Relaxed surfaces of Ta2VO6 (P42/mnm)

Miller indices refer to the conventional cell with roughly a = 4.7 Å, c = 9.1 Å. A slab's termination, or an adsorbate's site, needn't be the most stable one. Unless it was free, the lattice is the bulk crystal's, which may come from another functional.

A (110) slab with O2H added as an adsorbate (HO74Ta24V12, net moment 1 μB), relaxed in r2SCAN+U with the first 36 atoms held:
111
Lattice="9.1494 0 0 0 13.5148 0 0 0 24.4269" pbc="T T F"
O 4.569 0 6.287
O 4.571 6.757 6.287
O 1.495 -0.001 6.37
O 1.497 6.756 6.372
O 7.646 6.755 6.37
O 7.644 13.513 6.372
O 2.915 2.049 7.369
O 6.227 2.05 7.37
O 2.915 4.701 7.363
O 6.226 4.701 7.363
Ta 3.018 6.753 7.435
Ta 6.128 6.755 7.435
O 2.915 8.807 7.37
O 6.227 8.807 7.368
O 2.915 11.459 7.362
O 6.225 11.459 7.364
Ta 3.012 13.511 7.436
Ta 6.121 13.512 7.434
O 9.146 2.142 7.458
V 4.571 3.375 7.483
O 9.146 4.61 7.457
V 9.147 6.754 7.511
O 9.146 8.9 7.46
V 4.571 10.132 7.482
O 9.145 11.367 7.457
V 9.143 13.512 7.509
Ta 1.559 3.375 7.782
Ta 7.583 3.377 7.782
Ta 1.559 10.133 7.782
Ta 7.583 10.135 7.783
O 4.571 6.752 8.824
O 4.573 13.509 8.824
O 1.598 6.752 8.949
O 7.543 6.753 8.948
O 1.6 13.51 8.948
O 7.545 13.511 8.949
O 4.574 10.137 9.446
O 4.569 3.383 9.48
O 1.606 3.383 9.593
O 7.534 3.382 9.594
O 1.583 10.138 9.595
O 7.56 10.137 9.595
O 0 1.263 10.945
V 9.146 3.383 10.932
O 2.949 8.17 10.949
O 6.192 8.173 10.948
V 4.575 0.003 10.959
Ta 7.584 0.006 10.96
O 2.944 1.417 10.977
O 6.19 1.415 10.962
Ta 3.267 3.379 11.004
Ta 5.874 3.382 11.003
O 6.2 5.348 10.992
O 2.95 5.351 10.981
O 9.144 5.502 10.955
Ta 1.562 6.76 10.953
V 4.572 6.761 10.957
Ta 7.584 6.766 10.958
O -0.001 8.023 10.95
Ta 3.267 10.141 10.962
Ta 5.879 10.142 10.964
V 9.146 10.138 10.963
O 2.955 12.105 10.958
O 6.196 12.107 10.964
O 9.141 12.254 10.957
Ta 1.558 13.512 10.965
O 1.543 3.426 12.31
O 7.593 3.352 12.31
O 1.584 10.133 12.331
O 7.561 10.141 12.335
O 4.569 3.365 12.55
O 4.573 10.133 12.481
O 7.556 0.017 12.973
O 1.589 6.784 12.976
O 7.559 6.803 12.97
O 1.586 13.484 12.959
O 4.559 6.817 13.084
O 4.602 13.505 13.084
Ta 1.57 3.386 14.122
Ta 7.597 3.39 14.121
Ta 1.56 10.148 14.145
Ta 7.587 10.154 14.148
O 2.94 2.047 14.325
V 0.015 0.018 14.411
O 0.016 2.156 14.447
O 6.212 4.726 14.382
V 9.14 6.768 14.424
V 4.577 10.152 14.446
Ta 3.041 0.01 14.459
Ta 6.141 0.028 14.489
O 9.139 4.626 14.458
O 2.923 4.726 14.51
Ta 3.005 6.783 14.464
Ta 6.123 6.78 14.454
O 9.147 8.916 14.483
O 0.004 11.384 14.471
O 2.915 11.473 14.545
O 6.234 2.083 14.559
V 4.574 3.412 14.611
O 2.921 8.827 14.573
O 6.229 8.825 14.564
O 6.238 11.48 14.563
O 7.663 0.021 15.546
O 1.528 0.055 15.532
O 7.623 6.736 15.543
O 4.576 -0.001 15.615
O 4.571 6.725 15.62
O 1.501 6.763 15.552
O 4.016 2.894 16.383
O 4.908 3.997 16.584
H 4.328 4.759 16.765

A (110) slab with O2H added as an adsorbate (HO74Ta24V12, net moment 1 μB), relaxed in r2SCAN+U with the first 36 atoms held:
111
Lattice="9.1494 0 0 0 13.5148 0 0 0 24.4269" pbc="T T F"
O 4.569 0 6.287
O 4.571 6.757 6.287
O 1.495 -0.001 6.37
O 1.497 6.756 6.372
O 7.646 6.755 6.37
O 7.644 13.513 6.372
O 2.915 2.049 7.369
O 6.227 2.05 7.37
O 2.915 4.701 7.363
O 6.226 4.701 7.363
Ta 3.018 6.753 7.435
Ta 6.128 6.755 7.435
O 2.915 8.807 7.37
O 6.227 8.807 7.368
O 2.915 11.459 7.362
O 6.225 11.459 7.364
Ta 3.012 13.511 7.436
Ta 6.121 13.512 7.434
O 9.146 2.142 7.458
V 4.571 3.375 7.483
O 9.146 4.61 7.457
V 9.147 6.754 7.511
O 9.146 8.9 7.46
V 4.571 10.132 7.482
O 9.145 11.367 7.457
V 9.143 13.512 7.509
Ta 1.559 3.375 7.782
Ta 7.583 3.377 7.782
Ta 1.559 10.133 7.782
Ta 7.583 10.135 7.783
O 4.571 6.752 8.824
O 4.573 13.509 8.824
O 1.598 6.752 8.949
O 7.543 6.753 8.948
O 1.6 13.51 8.948
O 7.545 13.511 8.949
O 4.566 10.136 9.447
O 4.59 3.394 9.468
O 1.585 3.375 9.595
O 7.546 3.376 9.598
O 1.584 10.137 9.595
O 7.56 10.135 9.595
V 4.564 6.754 10.95
O 0.003 8.019 10.944
O 6.185 8.166 10.945
O 9.146 1.255 10.957
O 2.952 1.412 10.96
O 6.193 1.409 10.983
Ta 3.266 3.374 10.969
Ta 5.891 3.376 11.004
V 9.14 3.373 10.968
O 2.943 5.341 10.96
O 6.2 5.346 10.987
O 9.142 5.495 10.96
Ta 1.557 6.754 10.959
Ta 7.585 6.761 10.958
O 2.944 8.165 10.953
V 0 10.133 10.962
Ta 3.262 10.132 10.966
Ta 5.875 10.132 10.962
O 2.945 12.099 10.964
O 6.191 12.099 10.956
O 0.004 12.249 10.955
Ta 1.559 13.511 10.962
V 4.569 13.508 10.956
Ta 7.584 13.508 10.959
O 1.578 3.368 12.334
O 1.582 10.125 12.342
O 7.562 10.13 12.327
O 7.603 3.353 12.36
O 4.536 3.418 12.511
O 4.57 10.126 12.482
O 1.601 0.008 12.975
O 1.585 6.751 12.98
O 7.573 6.823 12.956
O 7.563 13.464 12.962
O 4.526 6.81 13.069
O 4.55 13.469 13.081
Ta 1.559 3.366 14.145
Ta 7.587 10.13 14.139
Ta 7.564 3.378 14.195
O 6.162 4.742 14.203
Ta 1.557 10.126 14.156
O 6.18 2.011 14.332
V -0.001 0.005 14.413
V 9.128 6.74 14.423
Ta 6.098 6.761 14.415
V 4.565 10.124 14.449
O 0.013 2.139 14.47
O 2.989 2.077 14.533
V 4.64 3.367 14.511
O 0.009 4.604 14.476
O 2.949 4.679 14.54
Ta 3.002 6.74 14.483
O 9.14 8.893 14.489
O 9.146 11.364 14.477
Ta 3.026 13.509 14.483
Ta 6.124 13.493 14.455
O 2.905 8.799 14.582
O 6.232 8.804 14.552
O 6.227 11.446 14.559
O 2.909 11.459 14.569
O 1.504 0.029 15.545
O 7.63 0.035 15.533
O 7.591 6.65 15.531
O 1.485 6.728 15.553
O 4.579 6.735 15.601
O 4.583 13.51 15.618
O 5.152 3.578 16.303
O 6.626 3.502 16.42
H 6.795 4.339 16.88

A (110) slab with OH added as an adsorbate (HO73Ta24V12, net moment 1 μB), relaxed in r2SCAN+U with the first 36 atoms held:
110
Lattice="9.1494 0 0 0 13.5148 0 0 0 24.4269" pbc="T T F"
O 4.569 0 6.287
O 4.571 6.757 6.287
O 1.495 -0.001 6.37
O 1.497 6.756 6.372
O 7.646 6.755 6.37
O 7.644 13.513 6.372
O 2.915 2.049 7.369
O 6.227 2.05 7.37
O 2.915 4.701 7.363
O 6.226 4.701 7.363
Ta 3.018 6.753 7.435
Ta 6.128 6.755 7.435
O 2.915 8.807 7.37
O 6.227 8.807 7.368
O 2.915 11.459 7.362
O 6.225 11.459 7.364
Ta 3.012 13.511 7.436
Ta 6.121 13.512 7.434
O 9.146 2.142 7.458
V 4.571 3.375 7.483
O 9.146 4.61 7.457
V 9.147 6.754 7.511
O 9.146 8.9 7.46
V 4.571 10.132 7.482
O 9.145 11.367 7.457
V 9.143 13.512 7.509
Ta 1.559 3.375 7.782
Ta 7.583 3.377 7.782
Ta 1.559 10.133 7.782
Ta 7.583 10.135 7.783
O 4.571 6.752 8.824
O 4.573 13.509 8.824
O 1.598 6.752 8.949
O 7.543 6.753 8.948
O 1.6 13.51 8.948
O 7.545 13.511 8.949
O 4.579 10.135 9.444
O 4.501 3.381 9.542
O 1.563 3.374 9.604
O 7.58 3.379 9.602
O 1.585 10.135 9.593
O 7.565 10.132 9.593
O 6.192 1.422 10.937
Ta 5.906 3.379 10.907
O 6.186 5.338 10.932
O 9.141 8.02 10.945
O 2.955 8.168 10.943
O 6.198 8.165 10.948
O 2.961 12.098 10.942
O 6.201 12.099 10.949
O 9.141 12.244 10.938
V 4.582 13.5 10.948
O 0.004 1.254 10.96
O 2.956 1.392 10.954
V 0.043 3.373 11.023
O 2.95 5.351 10.963
O 0.002 5.494 10.965
Ta 1.559 6.767 10.972
V 4.574 6.764 10.953
Ta 7.589 6.762 10.97
V 0 10.132 10.964
Ta 3.273 10.132 10.962
Ta 5.884 10.133 10.964
Ta 1.559 13.492 10.97
Ta 7.59 13.506 10.966
Ta 3.075 3.368 11.075
O 7.528 3.397 12.259
O 1.592 10.142 12.325
O 7.563 10.136 12.331
O 1.606 3.353 12.42
O 4.578 3.397 12.366
O 4.578 10.134 12.481
O 1.599 6.8 12.96
O 7.548 6.767 12.96
O 1.594 13.456 12.951
O 7.553 13.497 12.957
O 4.588 6.785 13.086
O 4.611 13.472 13.076
Ta 7.621 3.375 14.082
Ta 7.592 10.135 14.148
Ta 1.572 10.155 14.142
O 3.017 2.016 14.331
O 9.091 2.116 14.316
V 0.009 0.009 14.391
Ta 3.045 0.036 14.446
V 4.596 3.386 14.362
O 9.121 4.636 14.397
V 0.006 6.765 14.405
V 4.583 10.146 14.447
Ta 6.138 0.008 14.483
O 6.229 2.062 14.496
Ta 1.582 3.395 14.462
O 2.977 4.745 14.455
O 6.228 4.707 14.518
Ta 6.132 6.744 14.488
Ta 3.035 6.773 14.473
O 0.008 8.911 14.471
O 0.008 11.378 14.475
O 2.924 8.826 14.559
O 6.241 8.813 14.556
O 2.919 11.473 14.561
O 6.245 11.467 14.57
O 7.664 0.025 15.539
O 1.525 0.087 15.527
O 1.511 6.743 15.532
O 7.656 6.756 15.542
O 4.582 0.019 15.619
O 4.581 6.77 15.63
O 1.544 3.11 16.339
H 1.452 2.273 16.804

A (110) slab with O added as an adsorbate (O73Ta24V12), relaxed in r2SCAN+U with the first 36 atoms held:
109
Lattice="9.1494 0 0 0 13.5148 0 0 0 24.4269" pbc="T T F"
O 4.569 0 6.287
O 4.571 6.757 6.287
O 1.495 -0.001 6.37
O 1.497 6.756 6.372
O 7.646 6.755 6.37
O 7.644 13.513 6.372
O 2.915 2.049 7.369
O 6.227 2.05 7.37
O 2.915 4.701 7.363
O 6.226 4.701 7.363
Ta 3.018 6.753 7.435
Ta 6.128 6.755 7.435
O 2.915 8.807 7.37
O 6.227 8.807 7.368
O 2.915 11.459 7.362
O 6.225 11.459 7.364
Ta 3.012 13.511 7.436
Ta 6.121 13.512 7.434
O 9.146 2.142 7.458
V 4.571 3.375 7.483
O 9.146 4.61 7.457
V 9.147 6.754 7.511
O 9.146 8.9 7.46
V 4.571 10.132 7.482
O 9.145 11.367 7.457
V 9.143 13.512 7.509
Ta 1.559 3.375 7.782
Ta 7.583 3.377 7.782
Ta 1.559 10.133 7.782
Ta 7.583 10.135 7.783
O 4.571 6.752 8.824
O 4.573 13.509 8.824
O 1.598 6.752 8.949
O 7.543 6.753 8.948
O 1.6 13.51 8.948
O 7.545 13.511 8.949
O 4.569 10.137 9.444
O 1.582 3.379 9.616
O 4.566 3.379 9.602
O 7.564 3.38 9.604
O 1.577 10.137 9.592
O 7.561 10.137 9.592
O 9.144 1.262 10.942
O 6.194 1.425 10.928
Ta 5.93 3.377 10.885
O 6.193 5.33 10.934
O 9.143 5.493 10.945
O 9.138 8.022 10.94
O 2.952 8.165 10.936
O 6.188 8.165 10.939
O 2.954 12.106 10.946
O 6.187 12.105 10.948
O 9.139 12.247 10.945
V 4.569 -0.001 10.95
O 2.947 1.412 10.965
V 9.136 3.377 10.998
O 2.95 5.345 10.97
Ta 1.549 6.778 10.984
V 4.568 6.758 10.95
Ta 7.584 6.771 10.987
Ta 3.263 10.135 10.963
Ta 5.875 10.135 10.963
V 9.144 10.135 10.968
Ta 1.55 13.492 10.989
Ta 7.585 13.499 10.984
Ta 2.89 3.378 11.198
O 4.556 3.376 12.253
O 7.514 3.377 12.267
O 1.588 10.134 12.32
O 7.553 10.133 12.319
O 1.528 3.378 12.397
O 4.568 10.13 12.475
O 1.573 6.79 12.951
O 7.544 6.765 12.954
O 1.573 13.486 12.952
O 7.544 13.511 12.953
O 4.577 6.773 13.079
O 4.576 13.506 13.079
Ta 7.607 3.379 14.107
Ta 1.566 10.136 14.145
Ta 7.576 10.138 14.141
V 4.56 3.379 14.327
V 9.121 0.001 14.424
O 2.964 2.034 14.433
O 2.966 4.727 14.429
V 9.121 6.759 14.424
V 4.554 10.136 14.441
Ta 6.093 0.009 14.49
Ta 3.005 0.059 14.475
O 6.197 2.058 14.486
O 9.061 2.123 14.454
O 9.059 4.639 14.451
O 6.196 4.701 14.484
Ta 3.005 6.702 14.471
Ta 6.093 6.751 14.492
O 2.9 8.805 14.545
O 6.219 8.81 14.541
O 9.133 8.904 14.466
O 9.133 11.371 14.462
O 2.899 11.469 14.542
O 6.217 11.464 14.535
Ta 1.511 3.382 14.843
O 1.488 0.03 15.532
O 7.619 0.001 15.543
O 1.489 6.729 15.53
O 7.619 6.758 15.544
O 4.557 6.762 15.629
O 4.559 13.509 15.63
O 1.54 3.386 16.556

A (110) slab with O2H added as an adsorbate (HO74Ta24V12, net moment 1 μB), relaxed in r2SCAN+U with the first 36 atoms held:
111
Lattice="9.1494 0 0 0 13.5148 0 0 0 24.4269" pbc="T T F"
O 4.569 0 6.287
O 4.571 6.757 6.287
O 1.495 -0.001 6.37
O 1.497 6.756 6.372
O 7.646 6.755 6.37
O 7.644 13.513 6.372
O 2.915 2.049 7.369
O 6.227 2.05 7.37
O 2.915 4.701 7.363
O 6.226 4.701 7.363
Ta 3.018 6.753 7.435
Ta 6.128 6.755 7.435
O 2.915 8.807 7.37
O 6.227 8.807 7.368
O 2.915 11.459 7.362
O 6.225 11.459 7.364
Ta 3.012 13.511 7.436
Ta 6.121 13.512 7.434
O 9.146 2.142 7.458
V 4.571 3.375 7.483
O 9.146 4.61 7.457
V 9.147 6.754 7.511
O 9.146 8.9 7.46
V 4.571 10.132 7.482
O 9.145 11.367 7.457
V 9.143 13.512 7.509
Ta 1.559 3.375 7.782
Ta 7.583 3.377 7.782
Ta 1.559 10.133 7.782
Ta 7.583 10.135 7.783
O 4.571 6.752 8.824
O 4.573 13.509 8.824
O 1.598 6.752 8.949
O 7.543 6.753 8.948
O 1.6 13.51 8.948
O 7.545 13.511 8.949
O 4.577 10.129 9.445
O 4.526 3.373 9.541
O 1.558 3.373 9.604
O 7.575 3.374 9.603
O 1.583 10.133 9.593
O 7.566 10.133 9.593
O 6.194 1.411 10.943
Ta 5.933 3.378 10.947
O 2.956 5.349 10.946
O 6.18 5.341 10.928
O 2.952 8.168 10.945
O 6.195 8.165 10.947
O 2.963 12.096 10.935
O 6.192 12.097 10.939
O 9.146 12.241 10.941
O 0.001 1.247 10.971
O 2.948 1.4 10.957
V 0.016 3.373 11.029
Ta 3.116 3.376 11.032
O 9.148 5.494 10.959
Ta 1.557 6.765 10.971
V 4.572 6.762 10.954
Ta 7.586 6.759 10.97
O 9.143 8.019 10.95
V 0 10.131 10.967
Ta 3.272 10.131 10.964
Ta 5.882 10.13 10.964
Ta 1.561 13.491 10.966
V 4.578 13.504 10.956
Ta 7.586 13.499 10.961
O 7.497 3.4 12.291
O 1.594 10.138 12.329
O 7.558 10.139 12.333
O 1.609 3.391 12.381
O 4.571 3.381 12.379
O 4.577 10.139 12.483
O 1.632 13.44 12.95
O 1.615 6.778 12.955
O 7.538 6.77 12.953
O 7.533 13.452 12.953
O 4.579 6.752 13.091
O 4.6 13.496 13.098
O 9.136 2.064 14.055
Ta 7.658 3.361 14.147
Ta 1.571 10.127 14.147
Ta 7.591 10.127 14.151
Ta 1.572 3.345 14.34
O 9.127 4.647 14.251
V 0.017 13.505 14.328
V 4.605 3.375 14.385
V 0.009 6.747 14.381
Ta 6.142 0.012 14.491
O 2.993 2.022 14.488
O 6.224 2.046 14.52
O 2.961 4.703 14.528
O 6.229 4.694 14.522
Ta 3.034 6.743 14.485
Ta 6.136 6.718 14.489
O 0.01 8.896 14.463
V 4.591 10.128 14.454
O 0.012 11.362 14.475
Ta 3.043 13.499 14.488
O 2.928 8.804 14.554
O 6.245 8.799 14.553
O 2.927 11.448 14.585
O 6.256 11.462 14.596
O 1.495 0.042 15.506
O 7.693 0.077 15.529
O 1.5 6.732 15.525
O 7.665 6.737 15.53
O 4.582 6.759 15.634
O 4.59 13.496 15.642
O 0.868 3.151 16.222
O 8.579 3.081 16.347
H 8.465 2.143 16.597

A (110) slab with O2H added as an adsorbate (HO74Ta24V12, net moment 1 μB), relaxed in r2SCAN+U with the first 36 atoms held:
111
Lattice="9.1494 0 0 0 13.5148 0 0 0 24.4269" pbc="T T F"
O 4.569 0 6.287
O 4.571 6.757 6.287
O 1.495 -0.001 6.37
O 1.497 6.756 6.372
O 7.646 6.755 6.37
O 7.644 13.513 6.372
O 2.915 2.049 7.369
O 6.227 2.05 7.37
O 2.915 4.701 7.363
O 6.226 4.701 7.363
Ta 3.018 6.753 7.435
Ta 6.128 6.755 7.435
O 2.915 8.807 7.37
O 6.227 8.807 7.368
O 2.915 11.459 7.362
O 6.225 11.459 7.364
Ta 3.012 13.511 7.436
Ta 6.121 13.512 7.434
O 9.146 2.142 7.458
V 4.571 3.375 7.483
O 9.146 4.61 7.457
V 9.147 6.754 7.511
O 9.146 8.9 7.46
V 4.571 10.132 7.482
O 9.145 11.367 7.457
V 9.143 13.512 7.509
Ta 1.559 3.375 7.782
Ta 7.583 3.377 7.782
Ta 1.559 10.133 7.782
Ta 7.583 10.135 7.783
O 4.571 6.752 8.824
O 4.573 13.509 8.824
O 1.598 6.752 8.949
O 7.543 6.753 8.948
O 1.6 13.51 8.948
O 7.545 13.511 8.949
O 4.565 10.141 9.445
O 4.651 3.383 9.536
O 1.557 3.383 9.603
O 7.571 3.384 9.609
O 1.58 10.137 9.593
O 7.56 10.137 9.593
O 2.963 1.415 10.912
Ta 3.233 3.372 10.889
O 2.949 5.338 10.936
V 4.566 6.767 10.946
O 0.003 8.024 10.931
O 2.948 8.17 10.936
O 6.184 8.171 10.93
O 6.188 12.099 10.949
O 0.006 12.247 10.939
V 4.564 13.498 10.946
O 9.141 1.26 10.953
O 6.183 1.396 10.957
V 9.111 3.379 11.036
O 6.197 5.355 10.977
O 9.142 5.502 10.978
Ta 1.557 6.767 10.96
Ta 7.584 6.775 10.964
Ta 3.261 10.137 10.965
Ta 5.872 10.138 10.962
V 9.146 10.135 10.963
O 2.94 12.101 10.957
Ta 1.553 13.51 10.973
Ta 7.588 13.499 10.969
Ta 6.052 3.369 11.087
O 1.632 3.341 12.25
O 1.582 10.132 12.333
O 7.553 10.134 12.324
O 7.515 3.347 12.425
O 4.535 3.396 12.361
O 4.568 10.121 12.481
O 7.569 13.47 12.947
O 1.584 0.017 12.959
O 1.608 6.808 12.959
O 7.55 6.856 12.954
O 4.555 6.809 13.079
O 4.531 13.471 13.07
Ta 1.545 3.416 14.071
Ta 7.576 10.159 14.142
O 0.067 4.683 14.194
Ta 1.555 10.154 14.151
O 6.142 2.008 14.289
Ta 6.112 0.043 14.44
V 9.146 0.017 14.419
V 4.58 3.39 14.362
O 6.176 4.777 14.363
Ta 6.093 6.777 14.434
V 9.134 6.777 14.366
Ta 3.023 0.035 14.482
O 2.932 2.073 14.498
O 0.045 2.178 14.478
Ta 7.583 3.393 14.464
O 2.931 4.718 14.504
Ta 3 6.774 14.491
O 9.14 8.92 14.489
V 4.567 10.148 14.451
O 9.142 11.389 14.464
O 6.223 11.47 14.544
O 2.904 8.822 14.582
O 6.237 8.823 14.58
O 2.905 11.475 14.555
O 1.497 0.02 15.543
O 7.622 0.053 15.518
O 1.473 6.741 15.534
O 7.626 6.666 15.538
O 4.572 0.023 15.614
O 4.565 6.77 15.619
O 7 3.118 16.345
O 8.058 4.108 16.463
H 7.638 5.006 16.488

A (110) slab with O2H added as an adsorbate (HO74Ta24V12, net moment 1 μB), relaxed in r2SCAN+U with the first 36 atoms held:
111
Lattice="9.1494 0 0 0 13.5148 0 0 0 24.4269" pbc="T T F"
O 4.569 0 6.287
O 4.571 6.757 6.287
O 1.495 -0.001 6.37
O 1.497 6.756 6.372
O 7.646 6.755 6.37
O 7.644 13.513 6.372
O 2.915 2.049 7.369
O 6.227 2.05 7.37
O 2.915 4.701 7.363
O 6.226 4.701 7.363
Ta 3.018 6.753 7.435
Ta 6.128 6.755 7.435
O 2.915 8.807 7.37
O 6.227 8.807 7.368
O 2.915 11.459 7.362
O 6.225 11.459 7.364
Ta 3.012 13.511 7.436
Ta 6.121 13.512 7.434
O 9.146 2.142 7.458
V 4.571 3.375 7.483
O 9.146 4.61 7.457
V 9.147 6.754 7.511
O 9.146 8.9 7.46
V 4.571 10.132 7.482
O 9.145 11.367 7.457
V 9.143 13.512 7.509
Ta 1.559 3.375 7.782
Ta 7.583 3.377 7.782
Ta 1.559 10.133 7.782
Ta 7.583 10.135 7.783
O 4.571 6.752 8.824
O 4.573 13.509 8.824
O 1.598 6.752 8.949
O 7.543 6.753 8.948
O 1.6 13.51 8.948
O 7.545 13.511 8.949
O 4.565 10.139 9.445
O 4.616 3.382 9.54
O 1.567 3.379 9.602
O 7.584 3.382 9.604
O 1.576 10.137 9.593
O 7.56 10.137 9.593
O 2.959 1.411 10.927
O 6.19 1.403 10.944
Ta 3.209 3.373 10.946
O 2.952 5.341 10.944
O 9.145 8.024 10.943
O 2.949 8.169 10.933
O 6.181 8.17 10.93
O 6.189 12.099 10.95
O 9.148 12.247 10.948
O 9.144 1.257 10.961
Ta 6.026 3.374 11.032
V 9.126 3.38 11.029
O 6.19 5.351 10.958
O 9.141 5.503 10.968
Ta 1.556 6.767 10.962
V 4.565 6.763 10.956
Ta 7.581 6.774 10.965
Ta 3.26 10.136 10.964
Ta 5.871 10.136 10.963
V 9.143 10.135 10.967
O 2.948 12.101 10.951
Ta 1.556 13.507 10.971
V 4.57 13.503 10.954
Ta 7.586 13.5 10.969
O 1.646 3.358 12.291
O 1.584 10.131 12.332
O 7.548 10.131 12.328
O 4.572 3.38 12.379
O 7.533 3.367 12.381
O 4.565 10.121 12.482
O 7.507 6.823 12.948
O 1.611 6.811 12.952
O 1.602 13.493 12.953
O 7.529 13.485 12.956
O 4.562 0 13.089
O 4.543 6.769 13.098
Ta 1.483 3.39 14.146
O 0.004 4.691 14.059
Ta 1.552 10.142 14.149
Ta 7.571 10.143 14.145
O 0.015 2.106 14.245
Ta 7.571 3.411 14.341
V 9.125 6.766 14.327
V 9.135 0.005 14.381
V 4.536 3.376 14.383
Ta 3.009 0.033 14.488
Ta 6.108 0.011 14.483
O 2.911 2.058 14.513
O 6.18 2.05 14.518
O 2.917 4.706 14.531
O 6.148 4.731 14.497
Ta 3 6.739 14.491
Ta 6.1 6.769 14.487
O 9.131 8.908 14.469
V 4.552 10.135 14.452
O 9.132 11.373 14.467
O 2.884 8.805 14.588
O 6.217 8.819 14.579
O 2.9 11.468 14.557
O 6.212 11.464 14.558
O 1.479 0.018 15.529
O 7.641 0.025 15.525
O 1.448 6.683 15.528
O 7.649 6.717 15.506
O 4.56 -0.001 15.635
O 4.551 6.778 15.64
O 8.273 3.6 16.222
O 0.562 3.667 16.344
H 0.677 4.6 16.609

A (110) slab with O2H added as an adsorbate (HO74Ta24V12, net moment 1 μB), relaxed in r2SCAN+U with the first 36 atoms held:
111
Lattice="9.1494 0 0 0 13.5148 0 0 0 24.4269" pbc="T T F"
O 4.569 0 6.287
O 4.571 6.757 6.287
O 1.495 -0.001 6.37
O 1.497 6.756 6.372
O 7.646 6.755 6.37
O 7.644 13.513 6.372
O 2.915 2.049 7.369
O 6.227 2.05 7.37
O 2.915 4.701 7.363
O 6.226 4.701 7.363
Ta 3.018 6.753 7.435
Ta 6.128 6.755 7.435
O 2.915 8.807 7.37
O 6.227 8.807 7.368
O 2.915 11.459 7.362
O 6.225 11.459 7.364
Ta 3.012 13.511 7.436
Ta 6.121 13.512 7.434
O 9.146 2.142 7.458
V 4.571 3.375 7.483
O 9.146 4.61 7.457
V 9.147 6.754 7.511
O 9.146 8.9 7.46
V 4.571 10.132 7.482
O 9.145 11.367 7.457
V 9.143 13.512 7.509
Ta 1.559 3.375 7.782
Ta 7.583 3.377 7.782
Ta 1.559 10.133 7.782
Ta 7.583 10.135 7.783
O 4.571 6.752 8.824
O 4.573 13.509 8.824
O 1.598 6.752 8.949
O 7.543 6.753 8.948
O 1.6 13.51 8.948
O 7.545 13.511 8.949
O 4.565 10.138 9.444
O 4.62 3.38 9.547
O 1.558 3.377 9.603
O 7.571 3.378 9.605
O 1.58 10.136 9.592
O 7.562 10.136 9.593
O 2.949 1.42 10.937
Ta 3.218 3.378 10.925
O 2.948 5.335 10.937
O 0.004 8.023 10.934
O 2.943 8.168 10.944
O 6.184 8.168 10.936
O 6.186 12.1 10.944
O 0.008 12.245 10.933
V 4.563 13.499 10.948
O 9.142 1.258 10.96
O 6.194 1.399 10.967
V 9.113 3.377 11.016
O 6.191 5.351 10.968
O 9.14 5.495 10.961
Ta 1.552 6.765 10.972
V 4.563 6.766 10.952
Ta 7.586 6.773 10.974
Ta 3.261 10.134 10.964
Ta 5.873 10.133 10.96
V 9.148 10.134 10.963
O 2.942 12.101 10.951
Ta 1.554 13.504 10.975
Ta 7.589 13.494 10.964
Ta 6.033 3.375 11.06
O 1.604 3.378 12.3
O 1.585 10.138 12.334
O 7.557 10.135 12.318
O 4.539 3.39 12.377
O 7.54 3.378 12.398
O 4.568 10.131 12.477
O 7.572 6.826 12.948
O 7.583 13.435 12.944
O 1.594 6.76 12.961
O 1.593 13.513 12.967
O 4.536 6.811 13.075
O 4.525 13.445 13.071
Ta 1.577 3.382 14.129
Ta 7.578 10.138 14.137
O 6.19 1.975 14.217
Ta 1.558 10.138 14.152
O 6.19 4.771 14.281
Ta 6.126 0.018 14.42
V 4.649 3.37 14.418
Ta 7.597 3.381 14.371
V 0.001 6.763 14.416
V 4.572 10.134 14.443
V 0.001 13.513 14.423
Ta 3.029 0.001 14.488
O 0.047 2.138 14.459
O 2.94 2.057 14.521
O 0.042 4.623 14.455
O 2.943 4.701 14.524
Ta 6.12 6.743 14.451
Ta 3.028 6.755 14.486
O 6.232 8.817 14.548
O 0.001 8.906 14.473
O 9.147 11.372 14.479
O 6.228 11.456 14.545
O 2.911 8.812 14.566
O 2.916 11.464 14.576
O 7.619 0.045 15.523
O 7.631 6.724 15.525
O 1.501 6.752 15.544
O 1.504 0.008 15.55
O 4.592 0.05 15.616
O 4.58 6.752 15.618
O 7.043 3.299 16.288
O 5.606 3.283 16.492
H 5.507 2.436 16.954
